Relaxed structures from a DFT study of Sn on Al's site at the top of the slip by 1/6[11-2] on (111) in Al (Fm-3m)

They can include metastable forms and reference structures, such as a clean host or a free molecule. Learned potentials proposed many of the starting structures, and made any amorphous part.

A guest at one site (Al119Sn), relaxed in r2SCAN with the slip held:
120
Lattice="8.4746 -4.8928 0 0 9.7857 0 -0.5367 1.3211 23.1766" pbc="T T T"
Al 5.65 -1.632 1.091
Al 1.412 0.815 1.091
Al 4.237 0.815 1.091
Al 7.063 0.815 1.092
Al 0 3.262 1.091
Al 2.825 3.263 1.091
Al 5.649 3.262 1.091
Al 1.412 5.709 1.091
Al 4.238 5.709 1.091
Al 7.062 5.708 1.091
Al 0 8.154 1.091
Al 2.825 8.155 1.09
Al 4.239 -0.817 3.388
Al 7.067 -0.818 3.388
Al -0.002 1.63 3.388
Al 2.825 1.631 3.388
Al 5.652 1.63 3.387
Al 1.412 4.079 3.388
Al 4.237 4.079 3.388
Al 7.058 4.075 3.387
Al 0.001 6.524 3.394
Al 2.825 6.528 3.388
Al 5.65 6.524 3.394
Al 1.411 8.969 3.388
Al 7.067 -2.449 5.701
Al 2.825 -0.002 5.685
Al 5.662 -0.007 5.683
Al 1.411 2.447 5.685
Al 4.238 2.447 5.684
Al 7.058 2.442 5.697
Al 0.006 4.89 5.7
Al 2.825 4.908 5.683
Al 5.644 4.891 5.698
Al 1.412 7.345 5.7
Al 4.238 7.346 5.7
Al -0.013 9.778 5.682
Al 1.375 0.794 7.949
Al 2.824 3.304 7.95
Al 5.664 -1.635 8.006
Al 4.274 0.794 7.95
Al 7.077 0.803 8.001
Al 0.013 3.254 8.019
Al 5.639 3.256 8.007
Al 1.416 5.723 8.005
Al 4.234 5.727 8.001
Al 7.047 5.698 8.001
Al -0.016 8.147 8
Al 2.825 8.17 8.019
Al 7.064 -0.818 10.337
Al -0.078 1.615 10.336
Al 5.731 1.633 10.327
Al 4.279 4.146 10.327
Al 7.057 4.074 10.331
Al 0.003 6.516 10.333
Al 2.823 6.527 10.337
Al 5.645 6.53 10.333
Al 1.359 8.911 10.337
Al 4.274 -0.869 10.351
Sn 2.831 1.634 10.359
Al 1.385 4.136 10.35
Al 5.124 -1.951 12.75
Al 7.948 -1.939 12.732
Al 6.525 0.502 12.735
Al 5.111 2.951 12.736
Al 7.934 2.95 12.731
Al 0.872 5.413 12.75
Al 3.697 5.4 12.735
Al 6.522 5.396 12.731
Al 2.295 7.853 12.732
Al 0.862 0.498 12.753
Al 3.721 0.473 12.832
Al 2.27 2.985 12.832
Al 7.934 -3.571 15.057
Al 3.702 -1.141 15.082
Al 6.526 -1.124 15.059
Al 2.283 1.318 15.079
Al 5.122 1.326 15.077
Al 7.935 1.325 15.058
Al 0.863 3.777 15.082
Al 3.709 3.773 15.077
Al 6.526 3.768 15.053
Al 2.29 6.214 15.059
Al 5.116 6.21 15.058
Al 0.875 8.656 15.057
Al 6.525 -2.756 17.363
Al 2.286 -0.312 17.37
Al 5.115 -0.311 17.368
Al 7.935 -0.307 17.37
Al 0.873 2.136 17.369
Al 3.7 2.136 17.37
Al 6.528 2.139 17.367
Al 2.288 4.585 17.367
Al 5.117 4.584 17.367
Al 7.938 4.583 17.361
Al 0.875 7.029 17.363
Al 3.701 7.025 17.37
Al 5.114 -1.941 19.669
Al 7.937 -1.94 19.668
Al 0.875 0.505 19.669
Al 3.701 0.504 19.669
Al 6.525 0.507 19.67
Al 2.287 2.953 19.669
Al 5.114 2.952 19.669
Al 7.938 2.953 19.669
Al 0.875 5.399 19.669
Al 3.701 5.398 19.67
Al 6.526 5.399 19.669
Al 2.288 7.844 19.669
Al 7.938 -3.572 21.967
Al 3.701 -1.126 21.966
Al 6.525 -1.125 21.967
Al 2.288 1.321 21.965
Al 5.113 1.321 21.967
Al 7.938 1.321 21.966
Al 0.875 3.768 21.966
Al 3.701 3.767 21.967
Al 6.525 3.767 21.967
Al 2.288 6.214 21.967
Al 5.113 6.214 21.966
Al 0.876 8.66 21.966

A guest at one site (Al119Sn), relaxed in r2SCAN with the slip held:
120
Lattice="8.4746 -4.8928 0 0 9.7857 0 -0.5367 1.3211 23.1766" pbc="T T T"
Al 5.654 -1.633 1.082
Al 1.412 0.816 1.083
Al 4.24 0.815 1.082
Al 7.062 0.815 1.089
Al 0 3.264 1.082
Al 2.825 3.264 1.082
Al 5.645 3.259 1.082
Al 1.413 5.713 1.082
Al 4.237 5.708 1.089
Al 7.06 5.708 1.082
Al -0.002 8.153 1.082
Al 2.826 8.153 1.082
Al 4.251 -0.823 3.372
Al 7.068 -0.817 3.391
Al -0.002 1.632 3.374
Al 2.826 1.632 3.374
Al 5.645 1.627 3.391
Al 1.412 4.093 3.372
Al 4.232 4.076 3.391
Al 7.048 4.069 3.372
Al -0.001 6.529 3.391
Al 2.826 6.529 3.391
Al 5.654 6.52 3.391
Al 1.413 8.968 3.374
Al 2.865 -0.023 5.636
Al 1.413 2.493 5.636
Al -0.04 9.763 5.635
Al 7.073 -2.452 5.708
Al 5.663 -0.01 5.698
Al 4.226 2.44 5.708
Al 7.047 2.44 5.697
Al 0.003 4.908 5.699
Al 2.822 4.909 5.698
Al 5.636 4.883 5.697
Al 4.252 7.334 5.699
Al 1.413 7.351 5.708
Al 5.649 -1.63 8.022
Sn 1.414 0.816 8.019
Al 4.31 0.815 8.023
Al 7.063 0.813 8.018
Al -0.036 3.324 8.025
Al 2.86 3.325 8.023
Al 5.649 3.261 8.016
Al 1.413 5.707 8.022
Al 4.236 5.71 8.018
Al 6.99 5.71 8.019
Al -0.035 8.092 8.019
Al 2.86 8.092 8.025
Al 4.225 -0.806 10.347
Al 5.67 1.642 10.348
Al 1.415 4.062 10.347
Al 4.257 4.089 10.348
Al 7.074 4.084 10.334
Al 0 6.503 10.348
Al 5.632 6.534 10.348
Al 7.048 -0.814 10.359
Al -0.039 1.646 10.425
Al 2.867 1.655 10.426
Al 2.819 6.511 10.359
Al 1.407 8.929 10.425
Al 5.111 -1.937 12.739
Al 6.524 0.512 12.741
Al 5.107 2.949 12.734
Al 7.939 2.953 12.73
Al 0.877 5.396 12.739
Al 3.706 5.394 12.741
Al 6.528 5.399 12.729
Al 7.929 -1.926 12.768
Al 0.882 0.509 12.763
Al 3.703 0.494 12.766
Al 2.279 2.96 12.766
Al 2.297 7.829 12.767
Al 6.526 3.768 15.049
Al 7.935 -3.572 15.06
Al 3.703 -1.129 15.065
Al 6.522 -1.122 15.061
Al 2.288 1.321 15.066
Al 5.115 1.323 15.057
Al 7.938 1.323 15.052
Al 0.874 3.771 15.065
Al 3.704 3.768 15.056
Al 2.289 6.209 15.061
Al 5.115 6.213 15.052
Al 0.874 8.658 15.061
Al 6.525 -2.756 17.358
Al 2.288 -0.312 17.361
Al 5.113 -0.309 17.361
Al 7.936 -0.308 17.359
Al 0.874 2.137 17.361
Al 3.702 2.137 17.359
Al 6.526 2.137 17.358
Al 2.289 4.583 17.362
Al 5.114 4.583 17.357
Al 7.937 4.582 17.358
Al 0.876 7.029 17.359
Al 3.702 7.027 17.36
Al 5.113 -1.941 19.661
Al 7.937 -1.941 19.66
Al 0.875 0.505 19.66
Al 3.701 0.505 19.661
Al 6.526 0.506 19.661
Al 2.288 2.952 19.661
Al 5.113 2.952 19.661
Al 7.938 2.952 19.66
Al 0.876 5.399 19.661
Al 3.701 5.399 19.661
Al 6.525 5.398 19.66
Al 2.288 7.844 19.66
Al 7.937 -3.572 21.959
Al 3.701 -1.126 21.959
Al 6.526 -1.125 21.958
Al 2.289 1.32 21.959
Al 5.114 1.321 21.959
Al 7.938 1.322 21.959
Al 0.876 3.769 21.959
Al 3.701 3.767 21.958
Al 6.525 3.767 21.958
Al 2.289 6.214 21.959
Al 5.112 6.214 21.959
Al 0.876 8.66 21.958

A guest at one site (Al119Sn), relaxed in r2SCAN with the slip held:
120
Lattice="8.4746 -4.8928 0 0 9.7857 0 -0.5367 1.3211 23.1766" pbc="T T T"
Al 5.654 -1.635 1.086
Al 1.412 0.814 1.069
Al 4.251 0.808 1.068
Al 7.068 0.814 1.086
Al -0.001 3.263 1.069
Al 2.826 3.263 1.069
Al 5.645 3.258 1.086
Al 1.412 5.724 1.069
Al 4.232 5.706 1.086
Al 7.049 5.7 1.068
Al -0.001 8.161 1.086
Al 2.826 8.16 1.086
Al -0.041 1.608 3.328
Al 2.865 1.608 3.327
Al 1.413 4.123 3.328
Al 4.252 -0.822 3.389
Al 7.073 -0.822 3.399
Al 5.663 1.621 3.389
Al 4.226 4.071 3.399
Al 7.047 4.071 3.389
Al 0.002 6.54 3.389
Al 2.823 6.54 3.389
Al 5.637 6.514 3.39
Al 1.412 8.982 3.399
Al 6.989 -2.446 5.715
Al 2.862 -0.064 5.715
Al 5.65 0.001 5.714
Sn 1.411 2.446 5.718
Al 4.31 2.447 5.714
Al 7.062 2.446 5.713
Al 5.65 4.893 5.714
Al -0.036 4.957 5.714
Al 2.862 4.956 5.714
Al 1.413 7.339 5.714
Al 4.237 7.339 5.713
Al -0.036 9.722 5.715
Al 5.635 -1.62 8.036
Al 4.226 0.822 8.027
Al 7.046 0.823 8.036
Al 5.664 3.272 8.036
Al 1.412 5.696 8.027
Al 4.252 5.715 8.036
Al 7.073 5.715 8.027
Al 0.002 8.137 8.036
Al 2.823 8.137 8.036
Al 1.414 0.767 8.102
Al -0.042 3.287 8.102
Al 2.867 3.286 8.102
Al 7.067 4.079 10.349
Al 5.654 6.527 10.35
Al 4.232 -0.813 10.351
Al 7.047 -0.809 10.371
Al -0.003 1.63 10.372
Al 2.827 1.631 10.371
Al 5.646 1.635 10.351
Al 1.413 4.079 10.371
Al 4.254 4.087 10.368
Al -0.001 6.518 10.351
Al 2.826 6.519 10.351
Al 1.411 8.954 10.371
Al 5.113 -1.941 12.735
Al 7.937 -1.938 12.744
Al 0.877 0.503 12.745
Al 3.702 0.503 12.741
Al 6.524 0.509 12.742
Al 2.287 2.952 12.745
Al 5.113 2.951 12.739
Al 7.937 2.952 12.735
Al 0.874 5.401 12.741
Al 3.7 5.399 12.739
Al 6.526 5.399 12.736
Al 2.291 7.842 12.741
Al 6.525 -1.125 15.05
Al 3.701 3.768 15.05
Al 6.526 3.767 15.05
Al 5.113 6.214 15.049
Al 7.937 -3.572 15.051
Al 3.701 -1.126 15.051
Al 2.289 1.32 15.052
Al 5.113 1.322 15.051
Al 7.937 1.322 15.05
Al 0.875 3.768 15.052
Al 2.289 6.214 15.051
Al 0.876 8.66 15.05
Al 6.525 -2.757 17.351
Al 2.288 -0.31 17.351
Al 5.113 -0.31 17.351
Al 7.937 -0.31 17.351
Al 0.876 2.136 17.351
Al 3.701 2.136 17.351
Al 6.526 2.137 17.351
Al 2.289 4.583 17.351
Al 5.113 4.583 17.351
Al 7.938 4.583 17.351
Al 0.876 7.03 17.351
Al 3.701 7.03 17.351
Al 5.113 -1.941 19.653
Al 7.937 -1.941 19.653
Al 0.876 0.506 19.653
Al 3.701 0.505 19.654
Al 6.526 0.506 19.653
Al 2.288 2.951 19.653
Al 5.114 2.952 19.654
Al 7.938 2.953 19.653
Al 0.876 5.4 19.653
Al 3.701 5.398 19.653
Al 6.525 5.398 19.653
Al 2.289 7.845 19.654
Al 7.936 -3.573 21.951
Al 3.701 -1.125 21.957
Al 6.523 -1.126 21.951
Al 2.29 1.32 21.951
Al 5.117 1.319 21.95
Al 7.938 1.323 21.951
Al 0.876 3.768 21.95
Al 3.703 3.766 21.951
Al 6.526 3.767 21.957
Al 2.288 6.216 21.951
Al 5.109 6.212 21.951
Al 0.876 8.665 21.95

A guest at one site (Al119Sn), relaxed in r2SCAN with the slip held:
120
Lattice="8.4746 -4.8928 0 0 9.7857 0 -0.5367 1.3211 23.1766" pbc="T T T"
Al 1.372 0.792 1.021
Al 4.278 0.793 1.021
Al 2.825 3.308 1.021
Al 5.665 -1.638 1.083
Al 7.076 0.806 1.084
Al 0.01 3.256 1.093
Al 5.639 3.256 1.093
Al 1.414 5.725 1.083
Al 4.236 5.725 1.083
Al 7.049 5.698 1.084
Al -0.015 8.148 1.084
Al 2.825 8.167 1.093
Al 4.274 -0.88 3.405
Al 7.062 -0.815 3.404
Al -0.074 1.631 3.405
Sn 2.825 1.631 3.405
Al 5.724 1.631 3.404
Al 1.376 4.141 3.404
Al 4.275 4.141 3.404
Al 7.063 4.078 3.404
Al 0 6.524 3.404
Al 2.825 6.524 3.404
Al 5.65 6.524 3.404
Al 1.376 8.906 3.405
Al 7.049 -2.436 5.729
Al 5.639 0.006 5.72
Al 7.076 2.456 5.729
Al -0.015 4.899 5.729
Al 2.825 4.88 5.72
Al 5.665 4.899 5.729
Al 1.415 7.323 5.729
Al 4.235 7.323 5.729
Al 0.011 9.792 5.72
Al 2.825 -0.046 5.792
Al 1.372 2.469 5.792
Al 4.278 2.469 5.791
Al 5.644 -1.629 8.035
Al 7.058 0.819 8.035
Al 1.411 5.703 8.035
Al 4.238 5.703 8.035
Al 7.066 5.712 8.035
Al 0.006 8.156 8.035
Al 1.411 0.815 8.052
Al 4.239 0.815 8.053
Al -0.013 3.27 8.052
Al 2.825 3.264 8.052
Al 5.663 3.27 8.053
Al 2.825 8.139 8.052
Al 0 6.523 10.349
Al 5.649 6.524 10.349
Al 4.237 -0.818 10.355
Al 7.058 -0.813 10.355
Al -0.003 1.632 10.355
Al 2.825 1.631 10.357
Al 5.652 1.632 10.355
Al 1.41 4.078 10.355
Al 4.24 4.079 10.355
Al 7.066 4.08 10.355
Al 2.825 6.519 10.355
Al 1.412 8.968 10.355
Al 5.114 -1.942 12.734
Al 7.938 -1.94 12.733
Al 0.876 0.505 12.733
Al 3.701 0.505 12.735
Al 6.525 0.506 12.734
Al 2.287 2.953 12.734
Al 5.113 2.952 12.733
Al 7.938 2.951 12.733
Al 0.875 5.4 12.733
Al 3.7 5.398 12.734
Al 6.525 5.399 12.733
Al 2.289 7.845 12.733
Al 7.938 -3.572 15.043
Al 3.701 -1.126 15.043
Al 6.525 -1.126 15.043
Al 2.288 1.321 15.042
Al 5.113 1.321 15.043
Al 7.938 1.321 15.044
Al 0.875 3.768 15.043
Al 3.701 3.767 15.043
Al 6.525 3.767 15.043
Al 2.288 6.215 15.043
Al 5.113 6.214 15.044
Al 0.876 8.66 15.043
Al 6.525 -2.756 17.344
Al 2.288 -0.31 17.343
Al 5.113 -0.311 17.344
Al 7.938 -0.31 17.344
Al 0.875 2.136 17.343
Al 3.701 2.136 17.344
Al 6.526 2.137 17.344
Al 2.288 4.584 17.343
Al 5.113 4.583 17.344
Al 7.938 4.582 17.343
Al 0.875 7.03 17.344
Al 3.701 7.03 17.344
Al 7.936 -1.941 19.645
Al 0.874 0.505 19.645
Al 3.702 0.504 19.645
Al 6.53 0.503 19.644
Al 2.288 2.952 19.644
Al 5.115 2.951 19.645
Al 0.875 5.4 19.645
Al 3.701 5.4 19.645
Al 6.521 5.396 19.645
Al 2.288 7.849 19.644
Al 5.113 -1.941 19.65
Al 7.938 2.952 19.65
Al 7.925 -3.58 21.936
Al 2.288 1.32 21.936
Al 5.126 1.313 21.936
Al 0.874 3.768 21.936
Al 3.702 3.768 21.936
Al 2.288 6.229 21.936
Al 3.701 -1.12 21.953
Al 6.53 -1.129 21.953
Al 7.943 1.319 21.953
Al 6.521 3.764 21.953
Al 5.108 6.212 21.953
Al 0.875 8.666 21.953

A guest at one site (Al119Sn), relaxed in r2SCAN with the slip held:
120
Lattice="8.4746 -4.8928 0 0 9.7857 0 -0.5367 1.3211 23.1766" pbc="T T T"
Al 5.65 -1.631 1.099
Al 8.438 -1.567 1.099
Sn 1.413 0.816 1.1
Al 4.311 0.815 1.098
Al 7.062 0.816 1.099
Al 8.438 3.198 1.099
Al 2.862 3.326 1.098
Al 5.65 3.262 1.099
Al 1.412 5.708 1.099
Al 4.237 5.708 1.099
Al 6.988 5.708 1.099
Al 2.862 8.09 1.099
Al 4.227 -0.81 3.41
Al 7.047 -0.809 3.419
Al 5.663 1.641 3.419
Al 1.412 4.065 3.41
Al 4.252 4.084 3.419
Al 7.073 4.083 3.41
Al 0.002 6.507 3.42
Al 2.823 6.507 3.42
Al 5.636 6.534 3.419
Al -0.041 1.654 3.482
Al 2.866 1.654 3.482
Al 1.412 8.924 3.482
Al 7.049 -2.439 5.744
Al 2.826 -0.001 5.744
Al 5.646 0.003 5.727
Al 1.412 2.448 5.744
Al 7.068 2.448 5.727
Al 4.251 2.454 5.744
Al -0.001 4.888 5.727
Al 2.826 4.887 5.727
Al 5.654 4.896 5.727
Al 1.412 7.324 5.744
Al 4.232 7.341 5.727
Al -0.001 9.785 5.744
Al 5.646 -1.629 8.038
Al 1.412 0.815 8.039
Al 4.24 0.816 8.038
Al 7.062 0.815 8.032
Al -0.002 3.263 8.038
Al 2.827 3.263 8.038
Al 5.654 3.264 8.038
Al 1.412 5.704 8.038
Al 4.237 5.708 8.032
Al 7.06 5.709 8.038
Al 0 8.153 8.038
Al 2.825 8.153 8.038
Al 4.237 -0.816 10.347
Al 7.062 -0.815 10.346
Al 0 1.631 10.347
Al 2.825 1.631 10.347
Al 5.65 1.631 10.347
Al 1.412 4.077 10.347
Al 4.238 4.078 10.347
Al 7.062 4.077 10.347
Al -0.001 6.523 10.346
Al 2.825 6.523 10.346
Al 5.649 6.524 10.346
Al 1.413 8.969 10.347
Al 5.113 -1.941 12.726
Al 7.938 -1.941 12.725
Al 0.876 0.506 12.725
Al 3.701 0.505 12.726
Al 6.526 0.506 12.726
Al 2.289 2.952 12.726
Al 5.113 2.952 12.726
Al 7.938 2.952 12.725
Al 0.876 5.399 12.726
Al 3.701 5.399 12.726
Al 6.525 5.398 12.726
Al 2.288 7.845 12.726
Al 7.937 -3.572 15.035
Al 3.701 -1.126 15.036
Al 6.526 -1.125 15.036
Al 2.289 1.321 15.035
Al 5.114 1.321 15.036
Al 7.938 1.322 15.036
Al 0.875 3.768 15.035
Al 3.7 3.767 15.035
Al 6.525 3.767 15.036
Al 2.288 6.214 15.036
Al 5.113 6.214 15.036
Al 0.876 8.661 15.035
Al 6.523 -2.757 17.335
Al 2.29 -0.311 17.336
Al 5.117 -0.312 17.335
Al 7.938 -0.308 17.336
Al 0.876 2.137 17.335
Al 3.703 2.136 17.336
Al 6.526 2.137 17.341
Al 2.288 4.585 17.335
Al 5.109 4.581 17.335
Al 7.936 4.582 17.335
Al 0.876 7.034 17.335
Al 3.701 7.029 17.341
Al 5.117 -1.944 19.647
Al 7.936 -1.94 19.63
Al 0.876 0.504 19.631
Al 3.714 0.498 19.63
Al 6.531 0.504 19.647
Al 5.109 2.949 19.647
Al 2.29 2.953 19.631
Al 7.937 2.958 19.647
Al 0.876 5.414 19.63
Al 3.695 5.397 19.647
Al 6.512 5.39 19.63
Al 2.289 7.85 19.647
Al 7.898 -3.595 21.89
Al 2.328 1.299 21.889
Al 0.876 3.813 21.889
Al 3.715 -1.132 21.951
Al 6.536 -1.132 21.96
Al 5.126 1.311 21.951
Al 7.94 1.337 21.951
Al 3.69 3.761 21.96
Al 6.51 3.761 21.951
Al 2.286 6.23 21.951
Al 5.1 6.204 21.951
Al 0.875 8.673 21.96
